Relaxed structures: SrZrO3/BaZrO3 on BaZrO3(001)

Each layer is strained to the substrate's lattice, and an alloy is one ordered cell. In a superlattice, the layers' middles were held while the interfaces relaxed.

Bulk SrZrO3, strained in its (001) plane, started from a⁻a⁻c⁻ tilts (SrZrO3), relaxed in r2SCAN:
{"group": "Imma", "cell": {"a": 5.947, "b": 8.097, "c": 5.947}, "sites": [["O", "4e", 0, 0.25, 0.9174], ["O", "8g", 0.25, 0.0434, 0.25], ["Sr", "4e", 0, 0.25, 0.4906], ["Zr", "4a", 0, 0, 0]]}
